Relaxed point defects in Cu3Ga3In2P2S6 (I-43m)

Each is one defect in a periodic cell, named by the atoms that it adds and removes. Nearby atoms may have rearranged, and its site needn't be the most stable one. Unless it was free, the lattice is the bulk crystal's, which may come from another functional.

S in place of one P atom (Cu24Ga24In16P15S49, charge +1), relaxed in r2SCAN+rVV10:
128
Lattice="-10.878 -10.878 0 -10.878 0 -10.878 0 -10.878 -10.878" pbc="T T T"
S -17.597 -17.599 -20.498
S -15.048 -15.051 -20.486
S -20.406 -20.409 -20.415
P -12.227 -12.228 -20.421
Ga -16.317 -16.317 -19.056
In -13.673 -13.672 -18.959
Ga -10.938 -10.937 -18.968
In -18.925 -18.925 -18.92
P -14.974 -17.666 -17.669
P -17.666 -14.974 -17.671
S -17.59 -20.499 -17.599
S -20.498 -17.591 -17.598
S -12.151 -15.053 -17.59
S -15.053 -12.151 -17.588
S -9.591 -12.135 -17.596
S -12.135 -9.59 -17.597
Ga -16.316 -19.051 -16.316
Ga -19.049 -16.316 -16.315
Ga -13.584 -16.318 -16.316
Ga -16.318 -13.586 -16.316
Cu -10.88 -13.596 -16.318
Cu -13.595 -10.88 -16.318
Cu -8.154 -10.874 -16.295
Cu -10.875 -8.155 -16.294
S -15.046 -20.483 -15.056
S -12.153 -17.591 -15.052
S -20.482 -15.048 -15.056
S -9.601 -15.045 -15.053
S -17.59 -12.155 -15.052
S -15.044 -9.602 -15.055
P -17.67 -17.672 -14.973
P -14.965 -14.967 -14.971
S -6.708 -12.156 -15.048
S -12.146 -12.148 -15.047
S -9.606 -9.608 -15.04
S -12.155 -6.709 -15.048
In -13.674 -18.962 -13.668
In -18.964 -13.674 -13.669
In -8.09 -13.668 -13.661
In -13.669 -8.089 -13.661
Ga -16.317 -16.317 -13.592
Cu -10.878 -16.32 -13.6
Cu -16.32 -10.877 -13.601
Ga -10.879 -10.879 -13.615
Cu -5.441 -10.879 -13.6
Cu -10.881 -5.441 -13.599
In -13.524 -13.523 -13.519
In -8.23 -8.229 -13.515
P -12.223 -20.421 -12.228
S -15.051 -17.583 -12.155
S -17.583 -15.051 -12.156
S -6.702 -15.049 -12.156
P -20.42 -12.223 -12.226
P -9.535 -12.222 -12.226
P -12.222 -9.535 -12.227
S -15.049 -6.702 -12.155
S -9.597 -17.593 -12.141
S -12.14 -15.046 -12.149
S -15.045 -12.14 -12.147
S -4.163 -12.14 -12.147
S -17.591 -9.597 -12.144
S -6.713 -9.617 -12.15
S -9.617 -6.714 -12.148
S -12.139 -4.162 -12.148
Ga -10.939 -18.965 -10.932
Cu -13.595 -16.318 -10.873
Cu -8.156 -16.304 -10.873
Cu -16.318 -13.597 -10.873
Ga -10.878 -13.61 -10.878
Cu -5.439 -13.597 -10.875
Ga -18.961 -10.939 -10.935
Ga -13.609 -10.878 -10.877
Ga -8.146 -10.878 -10.876
Ga -2.746 -10.873 -10.873
Cu -16.304 -8.157 -10.874
Cu -5.452 -8.158 -10.881
Ga -10.879 -8.148 -10.876
Cu -8.157 -5.451 -10.88
Cu -13.596 -5.437 -10.876
Ga -10.873 -2.747 -10.873
S -12.143 -17.595 -9.59
S -15.046 -15.05 -9.606
S -9.605 -15.037 -9.614
S -6.715 -12.151 -9.616
S -17.593 -12.145 -9.592
S -15.036 -9.606 -9.613
S -4.172 -9.607 -9.615
S -12.149 -6.716 -9.616
S -6.708 -6.71 -9.606
S -9.605 -4.173 -9.616
P -12.227 -12.228 -9.535
P -9.528 -9.529 -9.532
Cu -10.878 -16.297 -8.158
In -8.231 -13.519 -8.225
Cu -16.299 -10.878 -8.158
Ga -10.878 -10.878 -8.153
Cu -5.448 -10.884 -8.161
In -13.52 -8.231 -8.226
In -2.677 -8.23 -8.223
Cu -10.884 -5.446 -8.162
Ga -5.441 -5.44 -8.181
In -8.231 -2.674 -8.224
In -13.667 -13.666 -8.085
In -8.088 -8.087 -8.082
P -4.1 -6.777 -6.78
P -6.778 -4.099 -6.782
S -12.152 -15.05 -6.708
S -15.05 -12.153 -6.706
S -9.615 -12.142 -6.717
S -12.143 -9.615 -6.718
S -6.702 -9.605 -6.712
S -9.604 -6.702 -6.71
Cu -10.884 -13.596 -5.438
Cu -13.595 -10.883 -5.437
Cu -8.157 -10.88 -5.444
Cu -10.881 -8.158 -5.443
Ga -5.441 -8.176 -5.438
Ga -8.175 -5.44 -5.438
Ga -2.702 -5.437 -5.435
Ga -5.438 -2.704 -5.435
S -12.146 -12.148 -4.163
S -9.607 -9.61 -4.178
P -6.783 -6.784 -4.097
P -4.091 -4.092 -4.095
Ga -10.873 -10.873 -2.752
In -8.231 -8.229 -2.667
Ga -5.438 -5.437 -2.708
In -2.65 -2.649 -2.643

One Cu vacancy (Cu23Ga24In16P16S48, charge -1), relaxed in r2SCAN+rVV10:
127
Lattice="-10.878 -10.878 0 -10.878 0 -10.878 0 -10.878 -10.878" pbc="T T T"
S -17.598 -17.54 -20.499
S -15.042 -15.045 -20.475
P -20.406 -20.394 -20.408
P -12.221 -12.217 -20.405
Ga -16.327 -16.349 -19.073
In -18.934 -18.922 -19.006
In -13.665 -13.672 -18.961
Ga -10.863 -10.866 -19.028
P -17.656 -14.978 -17.671
S -17.593 -20.47 -17.591
P -14.97 -17.656 -17.647
S -20.478 -17.58 -17.596
S -12.147 -15.052 -17.58
S -15.055 -12.155 -17.585
S -9.613 -12.145 -17.589
S -12.147 -9.615 -17.595
Ga -16.321 -19.053 -16.316
Ga -19.049 -16.316 -16.327
Ga -13.578 -16.319 -16.305
Ga -16.327 -13.589 -16.321
Cu -10.879 -13.601 -16.305
Cu -13.601 -10.886 -16.316
Cu -8.161 -10.875 -16.317
Cu -10.874 -8.16 -16.327
S -20.474 -15.044 -15.052
S -17.588 -12.155 -15.051
S -15.042 -9.596 -15.052
S -12.153 -6.713 -15.061
S -15.046 -20.477 -15.048
P -17.665 -17.661 -14.97
S -12.153 -17.589 -15.046
P -14.968 -14.963 -14.969
S -9.595 -15.04 -15.035
S -6.726 -12.162 -15.048
S -12.148 -12.146 -15.036
S -9.609 -9.607 -15.041
In -13.662 -18.969 -13.657
In -18.972 -13.661 -13.66
In -13.669 -8.078 -13.656
Ga -16.316 -16.314 -13.588
Cu -10.864 -16.345 -13.577
In -8.057 -13.7 -13.609
Cu -16.328 -10.87 -13.602
Ga -10.867 -10.885 -13.606
Cu -5.449 -10.888 -13.605
Cu -10.884 -5.442 -13.607
In -13.527 -13.524 -13.508
In -8.225 -8.228 -13.523
P -12.225 -20.423 -12.218
S -15.054 -17.583 -12.153
S -17.586 -15.05 -12.155
P -20.412 -12.213 -12.214
P -9.54 -12.231 -12.214
S -17.593 -9.601 -12.15
P -12.22 -9.538 -12.224
S -15.05 -6.706 -12.155
S -9.615 -17.573 -12.106
S -6.703 -15.081 -12.135
S -12.144 -15.039 -12.148
S -15.048 -12.13 -12.146
S -4.169 -12.145 -12.146
S -6.714 -9.616 -12.148
S -9.615 -6.713 -12.149
S -12.139 -4.163 -12.149
Ga -10.867 -19.006 -10.904
Cu -13.598 -16.317 -10.877
Cu -16.318 -13.597 -10.878
Cu -5.46 -13.617 -10.901
Ga -19.017 -10.859 -10.871
Ga -13.614 -10.872 -10.866
Ga -8.144 -10.89 -10.873
Ga -2.737 -10.884 -10.881
Cu -5.447 -8.163 -10.876
Cu -16.348 -8.135 -10.851
Ga -10.878 -8.147 -10.874
Cu -13.602 -5.438 -10.878
Cu -8.161 -5.445 -10.876
Ga -10.88 -2.728 -10.874
Ga -10.867 -13.635 -10.838
S -9.59 -15.063 -9.653
S -12.154 -17.601 -9.61
S -15.046 -15.044 -9.599
S -6.721 -12.164 -9.611
S -17.594 -12.15 -9.611
S -15.04 -9.597 -9.611
S -4.163 -9.613 -9.61
S -12.149 -6.718 -9.612
S -6.708 -6.709 -9.598
S -9.604 -4.157 -9.611
P -12.229 -12.218 -9.529
P -9.528 -9.531 -9.532
In -8.261 -13.577 -8.257
Cu -10.862 -16.295 -8.189
Cu -16.327 -10.87 -8.163
Cu -5.452 -10.891 -8.165
In -13.532 -8.227 -8.213
In -2.652 -8.223 -8.224
Cu -10.882 -5.441 -8.163
Ga -5.437 -5.435 -8.17
In -8.224 -2.646 -8.215
In -13.663 -13.659 -8.078
Ga -10.874 -10.881 -8.142
In -8.094 -8.089 -8.076
P -4.101 -6.781 -6.774
P -6.78 -4.096 -6.778
S -12.148 -15.056 -6.717
S -15.057 -12.145 -6.711
S -9.599 -12.147 -6.724
S -12.14 -9.609 -6.712
S -6.699 -9.601 -6.708
S -9.602 -6.698 -6.704
Cu -10.88 -13.599 -5.449
Cu -13.599 -10.882 -5.437
Cu -8.16 -10.877 -5.439
Cu -10.872 -8.162 -5.428
Ga -5.453 -8.163 -5.421
Ga -8.173 -5.435 -5.419
Ga -2.703 -5.428 -5.439
Ga -5.439 -2.697 -5.429
S -12.14 -12.148 -4.166
S -9.591 -9.603 -4.152
P -6.788 -6.779 -4.074
P -4.082 -4.085 -4.098
Ga -10.874 -10.871 -2.739
Ga -5.445 -5.402 -2.688
In -8.262 -8.176 -2.599
In -2.651 -2.643 -2.644

P in place of one S atom (Cu24Ga24In16P17S47, charge -1), relaxed in r2SCAN+rVV10:
128
Lattice="-10.878 -10.878 0 -10.878 0 -10.878 0 -10.878 -10.878" pbc="T T T"
P -17.585 -17.586 -20.602
S -15.022 -15.024 -20.482
P -20.397 -20.399 -20.378
P -12.224 -12.226 -20.411
Ga -16.366 -16.367 -19.139
In -18.885 -18.884 -19.014
In -13.664 -13.663 -18.956
Ga -10.875 -10.876 -19.034
P -14.987 -17.639 -17.665
P -17.638 -14.988 -17.667
S -17.602 -20.487 -17.57
S -20.486 -17.604 -17.568
S -12.152 -15.056 -17.582
S -15.055 -12.154 -17.58
S -9.619 -12.147 -17.593
S -12.146 -9.62 -17.594
Ga -16.32 -19.058 -16.332
Ga -19.055 -16.32 -16.332
Ga -13.59 -16.329 -16.317
Ga -16.328 -13.592 -16.317
Cu -10.889 -13.599 -16.313
Cu -13.598 -10.889 -16.312
Cu -8.171 -10.878 -16.311
Cu -10.878 -8.174 -16.31
S -15.04 -20.476 -15.053
S -12.153 -17.591 -15.053
S -20.474 -15.042 -15.052
S -9.599 -15.042 -15.052
S -17.588 -12.155 -15.053
S -6.707 -12.148 -15.059
S -15.039 -9.601 -15.052
S -12.145 -6.709 -15.06
P -17.665 -17.667 -14.977
P -14.969 -14.972 -14.971
S -12.147 -12.15 -15.036
S -9.609 -9.613 -15.035
In -13.667 -18.964 -13.663
In -18.964 -13.667 -13.663
In -8.082 -13.656 -13.672
In -13.658 -8.079 -13.671
Ga -16.32 -16.32 -13.593
Cu -10.893 -16.312 -13.608
Cu -16.311 -10.892 -13.609
Ga -10.877 -10.877 -13.608
Cu -5.439 -10.874 -13.605
Cu -10.875 -5.44 -13.605
In -13.531 -13.53 -13.518
In -8.225 -8.225 -13.527
P -12.221 -20.41 -12.224
S -15.053 -17.582 -12.156
S -9.642 -17.59 -12.164
S -17.582 -15.054 -12.156
S -6.708 -15.04 -12.174
P -20.409 -12.222 -12.222
P -9.535 -12.224 -12.224
S -4.162 -12.135 -12.152
S -17.589 -9.644 -12.167
P -12.224 -9.535 -12.226
S -15.042 -6.708 -12.172
S -12.135 -4.164 -12.153
S -12.144 -15.041 -12.146
S -15.04 -12.144 -12.144
S -6.715 -9.616 -12.148
S -9.615 -6.717 -12.146
Ga -10.864 -19.033 -10.863
Cu -13.597 -16.32 -10.873
Cu -8.162 -16.339 -10.855
Cu -16.32 -13.599 -10.872
Ga -10.877 -13.611 -10.866
Cu -5.434 -13.604 -10.88
Ga -19.031 -10.864 -10.863
Ga -13.61 -10.877 -10.867
Ga -8.145 -10.883 -10.875
Ga -2.73 -10.876 -10.876
Cu -16.348 -8.167 -10.859
Cu -5.445 -8.161 -10.875
Ga -10.884 -8.147 -10.875
Cu -13.603 -5.434 -10.88
Cu -8.16 -5.445 -10.875
Ga -10.876 -2.732 -10.876
S -12.147 -17.598 -9.609
S -15.045 -15.049 -9.602
S -9.611 -15.04 -9.62
S -6.717 -12.156 -9.615
S -17.596 -12.149 -9.61
S -15.039 -9.614 -9.619
S -4.161 -9.607 -9.61
S -12.154 -6.719 -9.614
S -6.706 -6.709 -9.601
S -9.605 -4.162 -9.611
P -12.229 -12.229 -9.53
P -9.527 -9.528 -9.534
Cu -10.861 -16.333 -8.153
In -8.219 -13.55 -8.218
Cu -16.334 -10.863 -8.153
Ga -10.878 -10.878 -8.151
Cu -5.444 -10.886 -8.162
In -13.551 -8.219 -8.218
In -2.646 -8.23 -8.221
Cu -10.885 -5.443 -8.163
Ga -5.437 -5.438 -8.174
In -8.23 -2.646 -8.221
In -13.667 -13.667 -8.078
In -8.088 -8.087 -8.08
P -4.095 -6.784 -6.784
P -6.783 -4.096 -6.786
S -12.148 -15.056 -6.715
S -15.055 -12.15 -6.712
S -9.609 -12.145 -6.726
S -12.145 -9.61 -6.726
S -6.701 -9.603 -6.709
S -9.602 -6.702 -6.708
Cu -10.881 -13.599 -5.44
Cu -13.597 -10.881 -5.439
Cu -8.162 -10.879 -5.438
Cu -10.879 -8.164 -5.438
Ga -5.438 -8.173 -5.432
Ga -8.172 -5.438 -5.432
Ga -2.7 -5.438 -5.438
Ga -5.437 -2.703 -5.438
S -12.143 -12.146 -4.167
S -9.603 -9.606 -4.162
P -6.789 -6.791 -4.09
P -4.085 -4.087 -4.097
Ga -10.874 -10.875 -2.736
Ga -5.435 -5.436 -2.711
In -8.226 -8.225 -2.625
In -2.645 -2.645 -2.642
